Relaxed point defects in Sr2HfO4 (P42/ncm)

Each is one defect in a periodic cell, named by the atoms that it adds and removes. Nearby atoms may have rearranged, and its site needn't be the most stable one. Unless it was free, the lattice is the bulk crystal's, which may come from another functional.

O in place of one Sr atom (Hf16O65Sr31, charge -4), loosely relaxed in r2SCAN:
112
Lattice="11.6418 0 0 0 11.6418 0 0 0 12.5753" pbc="T T T"
Hf 8.745 5.785 0.015
Hf 5.786 8.742 0.014
O 7.266 10.145 0.045
Hf 2.656 0.195 0.102
Hf 0.197 2.654 0.102
O 7.319 4.293 0.082
O 10.176 4.397 0.084
O 4.294 7.317 0.094
O 10.147 7.265 0.058
Hf 11.625 8.733 0.08
O 4.4 10.175 0.085
Hf 8.735 11.623 0.077
O 4.473 4.471 0.186
O 10.065 10.063 0.255
O 1.547 1.546 1.251
Sr 5.721 0.034 1.83
Sr 8.881 2.873 1.826
Sr 0.036 5.719 1.831
Sr 5.894 5.891 1.834
Sr 8.615 8.614 1.847
Sr 2.874 8.879 1.825
Sr 3.125 3.122 1.898
O 8.345 0.276 2.052
O 5.808 2.701 2.053
O 11.36 3.24 2.068
O 2.696 5.799 2.053
O 8.504 6.001 2.101
O 0.283 8.348 2.055
O 6.01 8.507 2.1
O 3.242 11.357 2.068
O 5.543 5.547 4.236
O 8.994 8.995 4.242
Sr 11.572 2.895 4.343
O 8.939 3.101 4.274
O 3.17 3.164 4.288
O 11.389 5.564 4.279
O 3.111 8.933 4.273
Sr 11.587 8.874 4.347
O 5.564 11.392 4.279
Sr 2.902 11.568 4.345
Sr 8.872 11.589 4.346
Sr 5.774 2.952 4.439
Sr 8.839 5.695 4.448
Sr 2.956 5.769 4.439
Sr 5.701 8.835 4.447
O 11.357 11.365 4.362
O 7.272 7.259 5.938
O 1.455 1.442 6.007
O 7.277 1.429 6.006
O 1.444 7.262 6.005
O 4.383 1.472 6.304
Hf 2.903 2.901 6.305
Hf 8.737 2.885 6.323
O 7.264 4.348 6.287
O 1.46 4.366 6.299
Hf 5.81 5.808 6.279
Hf 11.633 5.798 6.298
O 4.362 7.274 6.296
O 10.168 7.258 6.309
Hf 2.886 8.735 6.32
Hf 8.733 8.732 6.289
O 1.434 10.16 6.34
O 7.247 10.155 6.31
Hf 5.799 11.631 6.3
Hf 11.623 11.621 6.324
O 10.176 1.446 6.355
O 4.36 4.371 6.627
O 10.165 4.358 6.626
O 4.346 10.176 6.624
O 10.156 10.166 6.688
Sr 5.897 8.63 8.149
Sr 2.788 0.09 8.226
Sr 8.603 0.062 8.187
Sr 0.093 2.785 8.225
Sr 5.906 2.815 8.168
Sr 2.814 5.909 8.167
Sr 8.632 5.898 8.151
Sr 0.06 8.604 8.187
O 2.68 2.679 8.337
O 6.069 6.061 8.316
O 8.45 8.45 8.331
O 0.226 0.214 8.377
O 6.049 0.23 8.354
O 8.451 2.658 8.36
O 0.236 6.047 8.353
O 2.654 8.457 8.359
O 5.628 3.191 10.504
O 11.321 3.23 10.489
O 3.194 5.633 10.504
O 8.798 5.694 10.512
O 5.684 8.785 10.511
O 11.345 8.868 10.541
O 3.233 11.321 10.491
O 8.874 11.346 10.539
Sr 3.021 3.019 10.698
Sr 5.782 5.782 10.734
Sr 11.441 11.438 10.726
Sr 8.899 2.983 10.783
Sr 11.519 5.656 10.785
Sr 8.758 8.752 10.771
Sr 2.986 8.895 10.783
Sr 5.657 11.519 10.785
O 1.388 1.386 11.451
O 7.216 1.406 12.276
O 1.407 7.213 12.278
O 7.22 7.218 12.402
O 4.269 1.526 12.502
O 10.137 1.467 12.51
Hf 5.837 2.888 12.548
O 1.528 4.266 12.497
Hf 2.889 5.835 12.549
O 1.468 10.136 12.506

O in place of one Sr atom (Hf16O65Sr31, charge -1, atomic moments summing to 0.8 μB), loosely relaxed in r2SCAN:
112
Lattice="11.6418 0 0 0 11.6418 0 0 0 12.5753" pbc="T T T"
O 10.142 1.5 0.012
Hf 2.874 0.004 0.058
Hf 0.01 2.871 0.059
Hf 0.003 8.746 0.052
Hf 8.754 11.634 0.068
O 4.337 4.328 0.238
O 10.145 4.341 0.25
O 4.345 10.142 0.246
O 10.077 10.067 0.244
Sr 5.78 0.084 1.827
Sr 8.613 2.814 1.822
Sr 2.871 2.862 1.841
Sr 0.096 5.778 1.816
Sr 5.872 5.867 1.809
Sr 2.831 8.607 1.812
Sr 8.632 8.634 1.841
O 3.117 0.33 2.043
O 6.01 2.704 2.015
O 0.355 3.152 2.039
O 2.722 6.008 2.01
O 8.476 6.064 2.033
O 0.272 8.312 2.029
O 6.051 8.472 2.039
O 8.314 0.242 2.054
O 11.215 0.521 3.251
O 3.18 3.163 4.239
O 8.94 3.173 4.217
O 5.584 5.565 4.224
O 11.36 5.672 4.246
O 3.124 8.959 4.22
O 9.039 8.999 4.232
O 11.597 11.221 4.17
O 5.587 11.357 4.244
Sr 5.745 2.983 4.395
Sr 11.552 2.992 4.362
Sr 2.997 5.727 4.397
Sr 8.793 5.73 4.394
Sr 11.598 8.627 4.358
Sr 5.723 8.791 4.403
Sr 2.984 11.547 4.366
Sr 8.751 11.575 4.374
O 1.443 1.413 5.916
O 7.301 7.27 5.944
O 7.277 1.436 5.957
O 1.474 7.242 5.988
O 10.208 1.414 6.163
O 1.435 4.337 6.245
O 4.367 1.45 6.271
Hf 2.903 2.896 6.264
Hf 8.737 2.891 6.263
O 7.271 4.342 6.293
Hf 5.824 5.816 6.27
Hf 11.639 5.801 6.285
O 4.376 7.288 6.258
O 10.206 7.289 6.331
Hf 2.9 8.73 6.276
Hf 8.745 8.737 6.273
O 1.408 10.174 6.255
O 7.271 10.173 6.271
Hf 5.813 11.63 6.268
Hf 0.018 0.013 6.474
O 4.354 4.369 6.595
O 10.18 4.353 6.586
O 4.346 10.186 6.593
O 10.194 10.222 6.597
Sr 5.918 2.828 8.127
Sr 2.842 5.904 8.133
Sr 8.646 5.911 8.137
Sr 5.909 8.657 8.138
Sr 2.906 0.082 8.183
Sr 8.598 0.05 8.184
Sr 0.082 2.912 8.192
Sr 0.078 8.597 8.176
O 6.033 0.234 8.329
O 2.648 2.649 8.308
O 8.533 2.606 8.299
O 0.254 6.009 8.339
O 6.082 6.095 8.299
O 2.648 8.494 8.313
O 8.5 8.518 8.322
O 0.262 0.295 8.397
O 11.401 3.113 10.538
O 5.623 3.195 10.468
O 3.227 5.599 10.466
O 8.94 5.563 10.491
O 5.574 8.949 10.493
O 11.429 8.988 10.526
O 3.122 11.408 10.529
O 8.985 11.432 10.54
Sr 2.989 2.979 10.717
Sr 8.836 2.95 10.727
Sr 11.551 5.72 10.748
Sr 5.773 5.754 10.693
Sr 2.964 8.84 10.725
Sr 8.845 8.847 10.742
Sr 5.734 11.548 10.749
Sr 11.573 11.571 10.844
O 1.488 7.286 12.231
O 1.512 1.508 12.32
O 7.294 1.476 12.257
O 7.313 7.309 12.258
O 4.406 1.431 12.419
O 1.44 4.402 12.407
Hf 5.821 2.897 12.515
Hf 2.907 5.812 12.504
O 10.228 7.222 12.521
Hf 5.822 8.732 12.548
O 7.231 10.22 12.538
O 7.247 4.391 12.566
Hf 8.735 5.815 12.551
O 4.4 7.243 12.551
O 1.506 10.137 12.571

O in place of one Sr atom (Hf16O65Sr31, charge -3, atomic moments summing to 0.9 μB), relaxed in r2SCAN:
112
Lattice="11.6418 0 0 0 11.6418 0 0 0 12.5753" pbc="T T T"
Hf 2.772 0.079 0.032
Hf 0.081 2.77 0.032
Hf 8.737 5.792 0.024
Hf 5.793 8.735 0.024
O 7.266 10.145 0.05
O 7.33 4.284 0.102
O 10.191 4.396 0.105
O 4.286 7.327 0.106
O 10.146 7.264 0.055
Hf 11.625 8.73 0.083
O 4.398 10.189 0.105
Hf 8.731 11.623 0.082
O 4.456 4.454 0.198
O 10.079 10.077 0.259
O 1.454 1.452 0.991
Sr 8.859 2.861 1.846
Sr 5.889 5.886 1.846
Sr 2.863 8.858 1.846
Sr 5.742 0.048 1.852
Sr 3.068 3.066 1.863
Sr 0.051 5.74 1.853
Sr 8.62 8.619 1.863
O 11.439 3.213 2.05
O 8.348 0.288 2.055
O 5.794 2.689 2.054
O 2.69 5.79 2.055
O 8.51 6.005 2.102
O 0.291 8.348 2.057
O 6.01 8.51 2.101
O 3.216 11.437 2.05
O 5.54 5.541 4.233
O 9.004 9.005 4.248
O 3.133 3.13 4.266
O 8.958 3.101 4.274
O 11.386 5.553 4.282
O 3.108 8.954 4.273
O 5.555 11.387 4.282
Sr 11.566 2.916 4.372
Sr 5.752 2.951 4.443
Sr 2.954 5.748 4.443
Sr 11.593 8.888 4.356
O 11.375 11.38 4.374
Sr 2.922 11.562 4.373
Sr 8.887 11.593 4.354
Sr 8.835 5.701 4.456
Sr 5.707 8.832 4.456
O 7.273 7.261 5.939
O 1.455 1.442 6.023
O 7.277 1.432 6.003
O 1.445 7.263 6.002
O 4.377 1.467 6.305
Hf 2.898 2.897 6.306
Hf 8.734 2.887 6.325
O 1.457 4.363 6.305
O 7.265 4.35 6.283
Hf 5.811 5.809 6.273
Hf 11.633 5.804 6.301
O 4.363 7.275 6.287
O 10.17 7.26 6.312
Hf 2.889 8.732 6.323
Hf 8.735 8.734 6.294
O 7.249 10.156 6.314
Hf 5.806 11.631 6.303
Hf 11.627 11.625 6.341
O 10.18 1.451 6.37
O 1.44 10.165 6.362
O 4.356 4.367 6.604
O 10.166 4.358 6.629
O 4.348 10.177 6.629
O 10.161 10.17 6.697
Sr 5.899 8.626 8.149
Sr 2.803 0.083 8.224
Sr 8.609 0.064 8.184
Sr 0.087 2.802 8.223
Sr 5.903 2.82 8.159
Sr 2.819 5.903 8.159
Sr 8.626 5.898 8.15
Sr 0.065 8.609 8.184
O 2.685 2.682 8.348
O 6.061 6.056 8.313
O 8.451 8.447 8.335
O 0.239 0.233 8.407
O 6.049 0.233 8.358
O 8.444 2.662 8.36
O 0.235 6.048 8.357
O 2.662 8.445 8.359
O 5.652 3.208 10.508
O 11.299 3.235 10.51
O 3.211 5.654 10.508
O 8.798 5.679 10.522
O 5.676 8.791 10.522
O 11.344 8.868 10.544
O 3.238 11.298 10.511
O 8.874 11.343 10.543
Sr 3.064 3.063 10.702
Sr 5.789 5.787 10.726
Sr 11.433 11.429 10.748
Sr 8.827 2.991 10.765
Sr 11.507 5.708 10.769
Sr 2.992 8.825 10.764
Sr 8.76 8.757 10.768
Sr 5.709 11.505 10.769
O 1.422 1.42 11.521
O 7.203 1.396 12.276
O 1.398 7.202 12.279
O 7.217 7.215 12.405
O 4.273 1.528 12.481
O 10.102 1.495 12.49
O 1.53 4.271 12.48
O 1.497 10.101 12.489
Hf 5.838 2.887 12.557
Hf 2.889 5.836 12.558

O in place of one Sr atom (Hf16O65Sr31, charge +1, atomic moments summing to 0.9 μB), loosely relaxed in r2SCAN:
112
Lattice="11.6418 0 0 0 11.6418 0 0 0 12.5753" pbc="T T T"
Hf 8.751 5.799 0.044
O 10.196 7.237 0.048
Hf 5.793 8.756 0.042
O 7.23 10.203 0.048
O 4.271 1.503 0.088
O 1.497 4.276 0.093
Hf 11.627 8.757 0.059
Hf 8.751 11.633 0.056
O 4.438 4.443 0.187
O 10.087 10.093 0.203
O 10.256 4.315 0.443
O 4.309 10.262 0.442
Sr 5.909 0.111 1.831
Sr 8.6 2.825 1.836
Sr 0.104 5.917 1.833
Sr 2.823 8.604 1.838
Sr 3.086 3.088 1.865
Sr 5.885 5.895 1.861
Sr 8.626 8.63 1.856
O 8.371 0.288 2.04
O 2.283 0.605 2.043
O 0.604 2.288 2.041
O 5.951 2.753 2.047
O 2.747 5.957 2.048
O 0.283 8.381 2.043
O 8.452 6.031 2.073
O 6.027 8.461 2.072
O 0.859 0.862 2.188
O 9.049 3.04 4.221
O 11.448 5.423 4.201
O 5.534 5.537 4.233
O 3.044 9.058 4.22
O 9.052 9.07 4.196
O 5.429 11.453 4.204
O 3.128 3.134 4.273
Sr 5.728 2.979 4.448
Sr 2.981 5.733 4.446
Sr 8.839 5.672 4.415
Sr 5.67 8.841 4.415
Sr 11.616 8.895 4.361
O 11.435 11.455 4.366
Sr 8.884 11.63 4.359
Sr 11.601 2.884 4.469
Sr 2.891 11.606 4.472
O 7.285 1.434 5.944
O 1.443 7.276 5.938
O 7.289 7.278 5.898
O 1.462 1.454 6.05
O 7.28 4.358 6.223
Hf 11.634 5.817 6.232
O 4.369 7.299 6.229
O 10.182 7.27 6.184
Hf 8.726 8.732 6.201
O 7.246 10.169 6.195
Hf 5.812 11.639 6.238
O 4.366 1.467 6.323
Hf 2.924 2.929 6.326
Hf 8.733 2.899 6.287
O 1.449 4.358 6.319
Hf 5.831 5.835 6.258
Hf 2.894 8.737 6.284
O 10.222 1.478 6.378
O 1.456 10.212 6.363
Hf 0.017 0.023 6.46
O 4.367 4.385 6.618
O 10.169 4.369 6.572
O 4.348 10.19 6.574
O 10.196 10.217 6.574
Sr 8.599 0.056 8.132
Sr 5.898 2.819 8.122
Sr 2.805 5.902 8.122
Sr 8.673 5.914 8.138
Sr 0.049 8.609 8.131
Sr 5.913 8.681 8.137
Sr 2.893 0.096 8.163
Sr 0.091 2.904 8.163
O 6.064 0.203 8.298
O 8.441 2.664 8.32
O 0.191 6.071 8.294
O 6.101 6.104 8.308
O 2.657 8.445 8.318
O 8.527 8.521 8.276
O 0.264 0.264 8.445
O 2.677 2.68 8.363
O 5.604 3.125 10.502
O 11.343 3.319 10.505
O 3.118 5.614 10.502
O 11.376 8.841 10.527
O 3.314 11.348 10.505
O 8.842 11.383 10.526
O 8.96 5.597 10.557
O 5.587 8.961 10.555
Sr 8.733 2.983 10.701
Sr 3.042 3.052 10.7
Sr 5.774 5.778 10.713
Sr 11.529 5.882 10.698
Sr 2.97 8.739 10.699
Sr 8.778 8.785 10.736
Sr 5.875 11.529 10.698
Sr 11.444 11.445 10.774
O 1.428 1.433 11.92
O 7.224 1.43 12.3
O 1.424 7.23 12.305
O 7.252 7.258 12.334
Hf 2.852 0.016 12.387
Hf 0.012 2.858 12.388
O 10.114 1.523 12.459
Hf 5.827 2.905 12.54
Hf 2.899 5.832 12.542
O 1.516 10.12 12.459
O 7.33 4.302 12.569
O 4.296 7.336 12.566

O in place of one Hf atom (Hf15O65Sr32, charge +2, atomic moments summing to 1.7 μB), loosely relaxed in r2SCAN:
112
Lattice="11.6418 0 0 0 11.6418 0 0 0 12.5753" pbc="T T T"
O 4.298 1.492 0.006
Hf 5.791 2.903 0.005
O 1.482 4.297 0.013
Hf 8.693 5.808 0.01
O 10.133 7.286 0.033
Hf 5.799 8.706 0.024
Hf 11.624 8.693 0.013
O 1.473 10.139 0.003
Hf 2.923 11.623 0.003
O 7.296 10.142 0.1
Hf 8.724 11.625 0.056
O 4.374 4.38 0.315
O 10.186 4.371 0.29
O 4.383 10.201 0.338
O 10.234 10.217 0.323
Sr 0.111 0.097 1.798
Sr 2.787 2.799 1.83
Sr 0.059 5.877 1.834
Sr 2.82 8.628 1.832
Sr 5.965 0.09 1.863
Sr 8.651 2.845 1.855
Sr 5.848 5.852 1.921
Sr 8.637 8.628 1.856
O 2.649 0.232 2.038
O 2.64 6.043 2.044
O 8.604 0.25 2.132
O 0.172 2.652 2.06
O 6.04 2.664 2.056
O 8.442 6.033 2.06
O 0.238 8.447 2.06
O 6.028 8.414 2.069
O 8.791 3.276 4.236
O 3.125 8.932 4.24
O 8.983 8.939 4.23
O 5.616 11.433 4.236
O 3.267 3.293 4.269
O 11.464 5.679 4.267
O 0.123 11.15 4.301
Sr 3.172 11.52 4.32
Sr 5.939 2.942 4.43
Sr 11.474 3.106 4.422
O 5.408 5.483 4.355
Sr 8.806 5.769 4.438
Sr 2.89 5.874 4.416
Sr 11.51 8.572 4.43
Sr 5.778 8.813 4.413
O 2.239 2.239 4.609
Sr 8.975 11.563 4.594
O 0.821 11.502 5.46
O 7.227 7.222 5.942
O 7.344 1.396 6.02
O 1.429 7.34 6.05
O 10.276 1.62 6.084
O 1.256 10.335 6.165
Hf 5.847 0.003 6.309
O 4.42 1.545 6.314
Hf 8.769 2.89 6.285
O 1.447 4.347 6.343
O 10.145 7.246 6.3
Hf 2.942 8.723 6.265
Hf 8.69 8.695 6.262
O 7.177 10.098 6.255
O 7.188 4.318 6.41
Hf 5.804 5.804 6.371
Hf 11.618 5.829 6.376
O 4.316 7.317 6.395
Hf 3.001 3.005 6.486
O 4.262 10.281 6.516
O 10.153 4.423 6.59
O 10.055 10.136 6.597
O 4.299 4.413 6.939
Sr 11.512 2.69 8.118
Sr 11.565 8.811 8.144
Sr 8.824 0.032 8.153
O 2.382 2.356 8.236
Sr 6.045 2.75 8.192
Sr 8.65 5.905 8.178
Sr 2.756 6.064 8.212
Sr 5.932 8.719 8.189
Sr 2.763 11.528 8.198
O 6.097 0.172 8.339
O 8.493 8.511 8.338
O 2.514 8.811 8.286
O 8.625 2.612 8.351
O 0.236 6.147 8.37
O 6.103 6.193 8.373
O 0.051 0.086 8.509
O 5.554 3.104 10.517
O 11.402 3.13 10.516
O 3.12 5.531 10.508
O 8.956 5.563 10.535
O 3.157 11.394 10.534
O 5.57 9.007 10.552
O 11.35 8.962 10.556
O 8.924 11.364 10.58
Sr 2.929 2.921 10.668
Sr 5.719 5.723 10.716
Sr 11.513 5.732 10.718
Sr 2.961 8.829 10.738
Sr 5.773 11.556 10.73
Sr 8.81 2.966 10.755
Sr 8.778 8.79 10.753
Sr 11.486 11.497 10.868
O 1.402 1.399 12.309
O 7.237 1.408 12.343
O 1.41 7.224 12.259
O 7.232 7.244 12.269
O 10.16 1.455 12.56
Hf 11.617 2.903 12.563
O 7.272 4.324 12.563
Hf 2.899 5.795 12.562
O 4.306 7.292 12.554

O in place of one Hf atom (Hf15O65Sr32, charge -2), loosely relaxed in r2SCAN:
112
Lattice="11.6418 0 0 0 11.6418 0 0 0 12.5753" pbc="T T T"
Hf 8.701 0.005 0.043
Hf 11.635 2.918 0.029
Hf 0.006 8.697 0.039
Hf 2.921 11.636 0.024
O 4.356 1.452 0.069
O 10.176 1.456 0.073
O 1.45 4.355 0.067
O 10.168 7.273 0.054
O 1.458 10.174 0.064
O 7.28 10.166 0.052
O 4.375 4.373 0.306
O 10.18 4.362 0.321
O 4.362 10.18 0.318
O 10.187 10.185 0.369
Sr 0.112 0.103 1.786
Sr 8.623 8.615 1.826
Sr 5.855 0.098 1.887
Sr 2.835 2.841 1.923
Sr 8.635 2.878 1.879
Sr 0.101 5.851 1.89
Sr 5.871 5.873 1.889
Sr 2.874 8.624 1.864
O 6.065 2.724 2.048
O 8.424 6.001 2.023
O 2.72 6.062 2.036
O 6.01 8.422 2.016
O 2.658 0.231 2.097
O 8.408 0.306 2.069
O 0.224 2.659 2.113
O 0.311 8.386 2.057
O 11.197 10.944 3.966
O 8.883 3.211 4.239
O 3.296 3.327 4.241
O 3.215 8.798 4.226
O 8.832 8.809 4.157
O 5.606 11.362 4.232
O 5.65 5.679 4.308
O 11.394 5.653 4.259
Sr 8.685 0.003 4.448
Sr 8.793 5.751 4.44
Sr 5.746 8.776 4.427
Sr 5.785 3.052 4.458
Sr 3.044 5.807 4.452
Sr 0.057 8.596 4.472
Sr 2.88 11.491 4.536
Sr 11.527 2.945 4.572
O 10.97 11.302 5.357
O 1.573 1.541 5.821
O 7.234 1.506 5.957
O 1.552 7.177 6.022
O 7.325 7.302 6.105
Hf 8.718 8.716 6.168
O 1.539 10.07 6.212
O 7.329 10.219 6.207
O 10.301 10.204 6.161
Hf 5.821 0.012 6.302
O 4.431 1.506 6.27
Hf 2.908 2.905 6.27
Hf 8.708 2.931 6.333
O 1.44 4.366 6.319
O 10.238 7.346 6.266
Hf 2.921 8.719 6.323
O 10.13 1.63 6.356
O 7.26 4.423 6.372
Hf 0.006 5.819 6.356
Hf 5.821 5.834 6.404
O 4.453 7.313 6.397
O 10.129 4.458 6.599
O 4.397 10.187 6.583
O 4.381 4.429 6.734
Sr 2.436 0.019 8.001
Sr 8.977 0.049 8.104
Sr 0.054 2.474 8.053
Sr 5.901 2.763 8.145
Sr 8.719 5.947 8.146
Sr 5.942 8.758 8.135
Sr 0.05 8.995 8.098
Sr 2.766 5.93 8.151
O 6.17 0.184 8.32
O 2.622 2.574 8.318
O 8.755 8.79 8.268
O 8.432 2.683 8.387
O 0.206 6.156 8.358
O 6.184 6.193 8.425
O 2.661 8.507 8.379
O 0.059 0.047 8.617
O 5.503 3.091 10.524
O 3.112 5.495 10.519
O 9.039 5.582 10.521
O 5.584 9.048 10.516
O 11.425 3.107 10.559
O 11.395 8.956 10.586
O 3.114 11.44 10.552
O 8.956 11.412 10.586
Sr 2.929 2.914 10.667
Sr 8.834 2.969 10.712
Sr 5.716 5.708 10.708
Sr 11.583 5.734 10.681
Sr 2.968 8.857 10.711
Sr 8.854 8.862 10.7
Sr 5.74 11.594 10.659
Sr 11.541 11.536 10.873
O 1.456 7.255 12.244
O 7.276 7.275 12.213
O 7.254 1.451 12.266
O 1.441 1.443 12.361
O 7.268 4.356 12.489
O 4.358 7.269 12.486
Hf 5.817 8.726 12.548
Hf 5.806 2.907 12.568
Hf 2.908 5.803 12.557
Hf 8.723 5.814 12.553

O in place of one Hf atom (Hf15O65Sr32, charge -4), loosely relaxed in r2SCAN:
112
Lattice="11.6418 0 0 0 11.6418 0 0 0 12.5753" pbc="T T T"
O 7.235 4.43 0.011
Hf 2.921 5.823 0
Hf 8.748 5.839 0.008
O 4.43 7.234 0.013
O 10.264 7.201 0.024
Hf 5.838 8.747 0.007
O 7.201 10.263 0.016
O 10.136 10.136 0.248
O 10.139 4.328 0.34
O 4.328 10.138 0.335
O 4.34 4.34 0.354
Sr 0.077 0.066 1.691
Sr 2.796 2.795 1.843
Sr 5.926 5.927 1.848
Sr 5.892 0.075 1.907
Sr 8.681 2.799 1.868
Sr 0.077 5.901 1.908
Sr 2.802 8.68 1.867
Sr 8.698 8.697 1.932
O 2.665 0.243 1.991
O 8.506 0.237 2.031
O 6.101 2.638 2.028
O 0.251 2.657 1.991
O 2.639 6.101 2.03
O 8.495 6.121 2.046
O 0.243 8.522 2.03
O 6.122 8.5 2.046
O 11.496 11.512 3.932
O 5.55 5.551 4.141
O 3.173 3.165 4.158
O 9.008 3.185 4.188
O 11.396 5.777 4.243
O 3.188 9.007 4.189
O 5.73 11.401 4.246
O 8.962 8.97 4.307
Sr 5.741 2.97 4.41
Sr 2.975 5.738 4.41
Sr 8.897 5.81 4.44
Sr 5.811 8.894 4.444
Sr 11.561 2.446 4.475
Sr 11.566 9.043 4.536
Sr 2.53 11.551 4.475
Sr 9.031 11.568 4.532
O 7.291 7.269 5.891
O 1.569 1.539 6.05
O 7.295 1.508 5.971
O 1.53 7.276 5.984
O 4.447 1.531 6.235
Hf 2.93 2.93 6.228
Hf 8.757 2.957 6.229
O 1.506 4.424 6.22
O 7.28 4.42 6.159
Hf 5.834 5.834 6.175
O 4.447 7.305 6.159
Hf 2.957 8.752 6.234
Hf 5.835 0.034 6.288
O 10.118 1.565 6.329
Hf 0.03 5.835 6.279
O 1.554 10.104 6.321
O 4.39 4.415 6.449
O 10.23 7.333 6.406
O 7.31 10.21 6.398
O 10.213 10.23 6.45
Hf 8.696 8.694 6.473
O 10.169 4.463 6.562
O 4.439 10.194 6.571
O 9.818 9.824 7.831
Sr 2.569 0.105 8.012
Sr 0.105 2.588 8.016
Sr 8.737 0.312 8.084
Sr 5.841 2.91 8.103
Sr 8.584 5.747 8.145
Sr 2.902 5.839 8.103
Sr 5.742 8.588 8.144
Sr 0.295 8.719 8.085
O 6.13 0.378 8.328
O 2.828 2.842 8.31
O 8.413 2.918 8.335
O 5.922 5.916 8.281
O 0.375 6.115 8.326
O 2.909 8.413 8.336
O 8.088 8.092 8.408
O 0.386 0.401 8.722
O 5.572 3.2 10.538
O 11.373 3.247 10.512
O 3.197 5.573 10.538
O 8.983 5.567 10.547
O 11.401 8.857 10.514
O 5.568 8.982 10.546
O 3.247 11.373 10.508
O 8.858 11.402 10.514
Sr 11.585 5.775 10.637
Sr 8.813 8.812 10.558
Sr 5.775 11.588 10.635
Sr 2.984 2.983 10.662
Sr 8.83 3.025 10.693
Sr 5.758 5.761 10.687
Sr 3.028 8.828 10.693
Sr 11.496 11.499 10.781
O 1.48 1.478 12.22
O 7.311 1.515 12.247
O 1.514 7.31 12.248
O 7.342 7.342 12.241
O 10.193 1.444 12.519
Hf 11.638 2.933 12.526
O 1.446 10.192 12.51
Hf 2.935 11.637 12.52
Hf 8.703 0.002 12.556
O 4.4 1.439 12.551
Hf 5.823 2.921 12.574
O 1.44 4.398 12.552
Hf 0.002 8.703 12.555

O in place of one Hf atom (Hf15O65Sr32, charge -6), loosely relaxed in r2SCAN:
112
Lattice="11.6418 0 0 0 11.6418 0 0 0 12.5753" pbc="T T T"
Hf 2.939 0.003 0.047
O 10.159 1.552 0.027
Hf 0.02 2.951 0.006
O 1.573 4.292 0.015
O 7.344 4.33 0.017
Hf 2.934 5.811 0.02
O 10.226 10.223 0.088
O 1.526 10.155 0.188
O 10.288 4.466 0.324
O 4.463 4.441 0.362
O 4.422 10.246 0.365
Sr 0.039 0.091 1.669
Sr 8.73 8.688 1.744
Sr 2.844 2.838 1.841
Sr 8.698 2.838 1.84
Sr 6.006 5.975 1.803
Sr 5.958 0.05 1.919
Sr 0.074 5.943 1.924
O 8.591 6.128 1.945
Sr 2.785 8.633 1.854
O 8.538 0.222 1.955
O 6.105 2.588 1.998
O 0.246 2.72 2.042
O 2.665 6.088 2.045
O 0.056 8.478 1.993
O 6.115 8.519 1.982
O 2.764 0.334 2.069
O 11.587 11.538 3.895
O 8.699 8.737 4.039
O 3.213 3.283 4.099
O 5.734 5.645 4.121
O 8.738 3.082 4.181
O 11.375 5.988 4.24
O 2.899 8.896 4.163
O 6.066 11.332 4.264
Sr 5.889 3.029 4.374
Sr 3.015 5.815 4.416
Sr 8.864 6.077 4.431
Sr 0.029 2.375 4.51
Sr 6.197 8.798 4.474
Sr 2.449 11.403 4.466
Sr 8.774 11.529 4.457
Sr 11.323 9.108 4.613
O 1.747 1.441 6.005
O 4.633 1.705 6.083
Hf 2.996 2.946 6.121
O 1.299 4.233 6.089
O 7.425 7.135 6.121
O 4.577 7.465 6.06
O 9.788 10.248 6.095
O 7.446 1.321 6.17
Hf 8.731 2.947 6.249
Hf 11.634 5.82 6.247
Hf 5.842 5.864 6.204
O 1.653 7.087 6.155
Hf 2.924 8.732 6.204
Hf 5.846 -0.001 6.347
O 7.071 4.25 6.259
O 4.203 4.621 6.327
O 10.315 1.818 6.352
O 9.983 4.621 6.417
O 1.402 9.967 6.405
O 4.193 10.379 6.374
O 10.292 7.426 6.503
O 7.05 9.983 6.644
Hf 8.752 8.764 6.931
Sr 2.563 0.091 7.972
Sr 9.641 0.15 7.966
Sr 0.216 2.866 8.036
Sr 5.825 2.889 8.088
Sr 2.913 5.803 8.108
Sr 0.294 8.599 8.132
O 2.877 2.92 8.25
Sr 8.504 5.66 8.151
Sr 5.606 8.607 8.165
O 5.608 0.376 8.34
O 8.445 3.002 8.333
O 5.714 5.842 8.288
O 0.335 5.87 8.341
O 2.99 8.397 8.332
O 9.806 9.484 8.542
O 7.817 7.91 8.635
O 0.331 0.591 8.689
O 9.028 0.078 10.48
O 5.544 3.207 10.532
O 11.487 3.228 10.547
O 9.022 5.403 10.512
Sr 8.764 8.903 10.521
O 0.343 8.989 10.547
Sr 8.867 2.87 10.632
O 3.147 5.56 10.559
O 5.465 9.08 10.551
O 3.066 11.392 10.571
Sr 5.653 11.603 10.629
Sr 2.954 2.948 10.652
Sr 5.711 5.743 10.657
Sr 11.594 5.709 10.67
Sr 2.911 8.825 10.698
Sr 0.03 11.528 10.786
O 7.226 1.439 12.211
O 7.215 7.221 12.19
O 1.433 1.43 12.312
O 10.141 7.357 12.287
O 1.416 7.185 12.366
O 7.321 10.18 12.449
Hf 8.724 0.034 12.47
O 4.327 1.525 12.511
Hf 8.76 5.827 12.476
Hf 0.017 8.712 12.533
Hf 5.826 8.76 12.531
Hf 5.839 2.921 12.556
O 4.332 7.332 12.559
